Relaxed surfaces of Ta3Cu2N (P4132)

Miller indices refer to the conventional cell with roughly a = 6.8 Å. A slab's termination, or an adsorbate's site, needn't be the most stable one. Unless it was free, the lattice is the bulk crystal's, which may come from another functional.

A (210) slab (32 Cu, 16 N and 48 Ta atoms), relaxed in r2SCAN with the first 38 atoms held:
96
Lattice="6.8694 0 0 0 15.3605 0 0 0 27.0435" pbc="T T F"
Ta 4.293 6.778 11.329
N 2.576 8.064 11.31
N 0.859 11.904 11.31
Cu 2.208 4.717 11.474
Cu 0.491 2.853 11.584
Ta 5.453 0.634 11.809
Cu 2.944 14.702 12.242
Ta 3.134 2.189 12.327
Ta 6.011 11.117 12.327
Ta 0.301 13.709 12.327
Ta 6.569 5.491 12.596
Ta 3.735 9.331 12.596
Ta 2.576 11.924 12.596
Cu 6.378 8.339 12.681
Ta 2.018 7.047 13.115
Cu 3.926 4.828 13.339
Cu 5.643 2.963 13.449
Ta 0.859 0.903 13.594
N 4.293 11.136 13.614
N 6.011 14.977 13.614
Cu 1.226 9.765 13.888
Ta 4.851 13.191 13.883
Ta 1.417 3.706 14.113
Cu 4.661 7.132 14.107
Ta 4.293 0.634 14.401
N 2.576 1.92 14.382
N 0.859 5.76 14.382
Cu 2.208 13.934 14.546
Cu 0.491 12.069 14.656
Ta 5.453 9.85 14.881
Cu 2.944 8.558 15.314
Ta 6.011 4.973 15.399
Ta 0.301 7.565 15.399
Ta 3.134 11.405 15.399
Ta 3.735 3.187 15.668
Ta 2.576 5.78 15.668
Ta 6.569 14.708 15.668
Cu 6.378 2.195 15.753
N 5.895 12.01 7.444
Ta 0.827 12.951 7.591
N 4.594 8.242 7.725
Ta 4.86 10.196 7.833
Cu 1.187 6.726 8.049
N 2.617 14.227 8.109
Ta 1.355 0.474 8.227
Cu 4.645 4.122 8.171
Ta 4.219 12.939 8.301
N 0.834 2.523 8.425
Cu 2.304 10.937 8.443
Ta 5.353 6.72 8.694
Cu 0.544 9.104 8.704
Ta 5.863 1.957 9.18
Ta 0.381 4.422 9.284
Cu 2.931 5.517 9.275
Ta 3.165 8.441 9.284
Ta 2.645 2.696 9.401
Cu 6.304 14.539 9.48
Ta 3.682 0.095 9.578
Ta 6.515 11.66 9.58
Ta 1.991 13.234 10.056
Cu 3.932 10.977 10.283
Cu 5.626 9.107 10.428
N 6.03 5.73 10.515
Ta 0.816 7.068 10.524
N 4.273 1.914 10.572
Ta 4.867 3.973 10.812
Cu 1.191 0.531 10.85
Cu 4.667 13.286 11.017
Ta 1.421 9.852 11.081
Ta 2.045 0.812 16.191
Cu 3.912 14.051 16.351
Cu 5.616 12.212 16.473
Ta 0.861 10.135 16.614
N 4.304 5.015 16.675
N 6.02 8.86 16.689
Cu 1.168 3.639 16.959
Ta 4.831 7.084 16.951
Cu 4.749 1.013 17.215
Ta 1.374 12.95 17.242
N 2.558 11.142 17.411
Ta 4.308 9.881 17.505
Cu 2.179 7.765 17.615
Cu 0.458 5.926 17.71
N 0.941 14.872 17.799
Ta 5.403 3.784 17.969
Ta 0.363 1.418 18.142
Cu 2.957 2.391 18.216
Ta 2.958 5.106 18.264
Ta 5.785 14.211 18.351
Ta 6.695 8.447 18.608
Ta 3.795 12.375 18.634
Ta 2.915 14.983 18.626
Cu 6.388 11.397 18.687
Ta 1.894 10.248 19.138
Cu 5.377 6.066 19.311
Cu 3.903 8.039 19.288

A (310) slab (40 Cu, 20 N and 60 Ta atoms), relaxed in r2SCAN:
120
Lattice="6.8694 0 0 0 21.7231 0 0 0 25.9176" pbc="T T F"
Cu 4.686 18.822 7.693
N 0.823 17.431 7.791
N 5.866 4.884 8.084
Ta 6.356 11.027 8.208
Ta 5.061 2.977 8.304
Ta 0.734 5.948 8.301
Ta 6.059 16.453 8.37
Cu 5.759 8.34 8.494
Cu 6.424 13.682 8.554
Ta 2.616 17.185 8.601
Ta 5.363 21.4 8.625
Cu 3.893 10.126 8.694
Ta 1.988 12.171 8.668
Ta 3.758 14.629 8.671
Cu 0.51 1.885 8.889
Cu 2.29 3.744 8.869
Ta 0.378 19.061 8.912
Ta 4.169 5.75 8.953
N 2.528 7.062 8.968
Cu 2.953 20.083 8.977
Ta 1.422 8.796 9.135
Ta 3.183 1.178 9.364
N 0.852 10.816 9.732
Cu 4.611 12.295 9.65
N 4.341 16.323 9.664
Cu 1.311 14.891 9.755
Ta 6.496 4.376 10.16
Ta 4.877 18.269 10.23
N 5.991 20.153 10.221
Ta 0.869 21.427 10.394
Cu 6.367 7.11 10.535
Ta 3.727 8.1 10.531
Cu 5.631 1.711 10.638
Ta 6.02 9.923 10.648
Cu 3.934 3.568 10.727
Ta 2.018 5.822 10.764
Ta 5.478 14.854 10.788
Cu 0.484 17.047 10.86
Ta 2.524 10.673 11.006
Ta 0.312 12.504 10.994
Cu 2.203 18.886 11.013
Cu 2.926 13.48 11.07
Ta 4.328 21.009 11.207
N 2.625 0.545 11.331
Ta 1.451 2.33 11.327
Ta 3.117 16.308 11.441
Cu 4.653 5.741 11.767
N 0.897 4.339 11.856
Cu 1.226 8.364 11.91
N 4.261 9.746 11.879
Ta 6.583 19.544 12.201
Ta 4.841 11.773 12.441
N 6.018 13.557 12.456
Ta 0.85 14.846 12.574
Cu 5.631 16.92 12.708
Cu 6.393 0.613 12.754
Ta 3.756 1.622 12.808
Ta 6.031 3.417 12.798
Cu 3.932 18.791 12.85
Ta 5.441 8.296 12.943
Ta 2.006 21.031 12.975
Ta 2.596 4.186 13.12
Ta 0.321 5.981 13.109
Cu 0.497 10.535 13.068
Cu 2.958 6.99 13.164
Cu 2.196 12.406 13.21
Ta 4.284 14.48 13.344
N 2.583 15.769 13.462
Ta 1.407 17.553 13.477
Ta 3.149 9.782 13.717
N 0.826 19.58 14.039
Cu 4.66 20.962 14.008
N 4.332 3.264 14.061
Cu 1.218 1.862 14.15
Ta 6.551 13.018 14.477
Ta 4.886 5.273 14.591
N 6.06 7.058 14.587
Ta 0.894 8.317 14.71
Cu 6.361 15.847 14.847
Cu 5.637 10.441 14.905
Ta 3.747 16.822 14.924
Ta 5.958 18.653 14.911
Cu 3.919 12.279 15.058
Ta 2.044 14.472 15.129
Ta 5.453 1.781 15.154
Cu 0.499 4.036 15.191
Cu 2.197 5.892 15.28
Ta 2.585 19.403 15.27
Cu 2.932 0.494 15.382
Ta 0.293 21.226 15.386
Ta 4.304 7.9 15.524
N 2.557 9.174 15.697
Ta 1.442 11.057 15.688
Ta 3.061 3.227 15.758
Cu 4.746 14.435 16.163
N 4.286 18.51 16.186
N 0.907 13.004 16.254
Cu 1.176 17.032 16.267
Ta 6.618 6.426 16.553
Ta 4.857 20.53 16.783
Cu 6.388 9.243 16.941
N 5.963 0.541 16.95
Ta 0.734 1.853 16.964
Cu 5.724 3.859 17.048
Cu 3.945 5.718 17.028
Ta 3.813 10.265 17.006
Ta 0.323 14.697 17.247
Ta 5.423 17.156 17.249
Cu 0.458 19.2 17.224
Ta 1.928 7.926 17.293
Ta 6.051 12.141 17.316
Cu 2.989 15.645 17.363
Cu 2.325 20.986 17.423
Ta 2.624 12.873 17.548
Ta 4.168 1.655 17.617
Ta 1.627 4.626 17.613
Ta 2.922 18.299 17.71
N 2.431 2.719 17.833
N 4.257 11.895 18.126
Cu 1.251 10.504 18.225

A (210) slab (32 Cu, 16 N and 48 Ta atoms), relaxed in r2SCAN:
96
Lattice="6.8694 0 0 0 15.3605 0 0 0 26.9699" pbc="T T F"
N 2.786 14.31 7.637
Cu 4.635 4.108 7.674
Ta 1.388 0.387 7.767
N 0.873 2.453 7.927
Ta 4.097 12.876 7.926
Cu 2.183 10.888 8.111
Cu 0.565 8.965 8.169
Ta 5.351 6.644 8.303
Ta 5.879 1.957 8.674
Ta 0.345 4.415 8.784
Cu 2.911 5.577 8.755
Ta 2.658 2.711 8.873
Ta 3.3 8.514 8.881
Cu 6.288 14.449 8.998
Ta 3.719 0.125 9.144
Ta 6.571 11.571 9.059
Ta 1.943 13.271 9.444
Cu 4.001 10.966 9.783
Cu 5.672 9.087 9.895
N 6.042 5.742 10.029
Ta 0.886 7.018 9.958
N 4.284 1.948 10.074
Cu 1.183 0.517 10.343
Ta 4.867 3.974 10.335
Ta 1.427 9.83 10.538
Cu 4.643 13.268 10.535
Ta 4.329 6.778 10.847
N 2.609 8.041 10.785
N 0.859 11.911 10.762
Cu 2.198 4.673 10.974
Cu 0.478 2.839 11.072
Ta 5.465 0.648 11.301
Cu 2.934 14.698 11.742
Ta 3.117 2.203 11.81
Ta 6.004 11.113 11.809
Ta 0.284 13.705 11.804
Ta 2.566 11.949 12.043
Ta 6.582 5.493 12.073
Ta 3.743 9.339 12.115
Cu 6.4 8.319 12.184
Ta 2.023 7.056 12.58
Cu 3.934 4.825 12.839
Cu 5.636 2.964 12.951
Ta 0.854 0.895 13.093
N 4.289 11.145 13.097
N 6.006 14.967 13.103
Cu 1.234 9.772 13.359
Ta 4.834 13.192 13.377
Ta 1.399 3.705 13.593
Cu 4.669 7.125 13.611
Ta 4.288 0.642 13.877
N 2.571 1.929 13.867
N 0.854 5.751 13.873
Cu 2.202 13.933 14.019
Cu 0.5 12.071 14.131
Ta 5.457 9.841 14.39
Cu 2.965 8.578 14.786
Ta 6.001 4.948 14.927
Ta 0.309 7.558 14.855
Ta 3.147 11.403 14.897
Cu 6.369 2.199 15.228
Ta 3.719 3.192 15.165
Ta 2.569 5.784 15.161
Ta 6.552 14.693 15.16
Ta 2.031 0.888 15.669
Cu 3.913 14.057 15.898
Cu 5.633 12.223 15.996
Ta 0.894 10.118 16.123
N 4.294 4.986 16.208
N 6.043 8.855 16.185
Cu 1.209 3.629 16.435
Ta 4.862 7.066 16.432
Cu 4.618 1.019 16.627
Ta 1.432 12.922 16.635
N 2.607 11.155 16.941
N 0.849 14.949 16.896
Ta 4.321 9.878 17.012
Cu 2.238 7.809 17.075
Cu 0.566 5.93 17.187
Ta 5.378 3.626 17.526
Ta 0.284 1.412 17.826
Ta 3.136 5.325 17.911
Cu 2.853 2.448 17.972
Ta 6.735 8.382 18.089
Ta 6.093 14.186 18.097
Cu 6.345 11.319 18.215
Ta 3.779 12.482 18.186
Ta 2.444 14.94 18.295
Ta 1.916 10.253 18.667
Cu 3.999 7.932 18.801
Cu 5.618 6.009 18.859
Ta 0.663 4.021 19.044
N 4.308 14.443 19.043
Ta 4.822 1.149 19.203
N 6.221 2.586 19.333
Cu 1.201 12.789 19.296

A (111) slab (24 Cu, 12 N and 36 Ta atoms), relaxed in r2SCAN with the first 24 atoms held:
72
Lattice="9.7149 0 0 4.8574 8.4133 0 0 0 26.154" pbc="T T F"
Ta 1.64 0 11.416
N 7.286 0 11.416
Ta 8.895 1.42 11.416
N 1.214 2.103 11.416
N 6.072 6.31 11.416
Ta 4.038 6.993 11.416
Ta 6.072 1.648 12.06
Ta 3.249 2.331 12.06
Ta 5.252 4.434 12.06
Cu 7.981 3.806 12.62
Cu 12.144 5.009 12.62
Cu 9.02 8.012 12.62
Cu 9.715 5.609 13.044
N 4.857 2.804 13.399
Ta 10.504 2.804 13.399
Ta 6.892 6.328 13.399
Ta 11.749 7.694 13.399
Cu 0 0 13.754
Cu 2.429 0.6 14.178
Cu 7.981 1.803 14.178
Cu 4.163 6.01 14.178
Ta 5.252 1.174 14.738
Ta 3.249 3.278 14.738
Ta 6.072 3.961 14.738
N 5.923 0.73 7.582
Ta 3.992 1.466 7.628
Ta 6.449 2.724 7.628
N 2.529 2.919 7.582
Ta 4.131 4.223 7.628
N 6.121 4.764 7.582
Ta 10.979 4.505 8.162
Ta 8.127 5.066 8.162
Ta 10.039 7.256 8.162
Cu 8.95 2.487 8.73
Cu 12.801 6.507 8.73
Cu 7.394 7.832 8.73
Cu 0 0 9.134
Ta 7.092 0.54 9.332
Ta 1.779 2.001 9.332
Ta 5.701 5.872 9.332
N 9.715 5.609 9.47
Cu 4.857 2.804 9.839
Cu 4.17 0.441 10.257
Cu 7.248 3.391 10.257
Cu 3.154 4.581 10.257
Ta 10.16 3.997 10.796
Ta 8.096 6.029 10.796
Ta 10.888 6.801 10.796
N 10.933 3.513 15.403
Ta 8.875 4.198 15.391
N 7.291 5.602 15.403
Ta 11.357 5.587 15.391
Ta 8.913 7.042 15.391
N 10.921 7.712 15.403
Ta 10.182 1.617 15.936
Ta 6.024 7.2 15.936
Ta 12.939 8.01 15.936
Cu 3.166 1.043 16.609
Cu 7.228 2.221 16.609
Cu 4.178 5.149 16.609
Cu 4.857 2.804 16.971
N 0 0 17.224
Ta 11.622 3.614 17.396
Ta 7.033 4.955 17.396
Ta 10.489 8.258 17.396
Cu 9.715 5.609 17.673
Cu 9.088 3.14 17.99
Cu 12.166 6.3 17.99
Cu 7.89 7.386 17.99
Ta 8.193 0.634 18.484
Ta 1.31 1.002 18.484
Ta 5.07 6.778 18.484
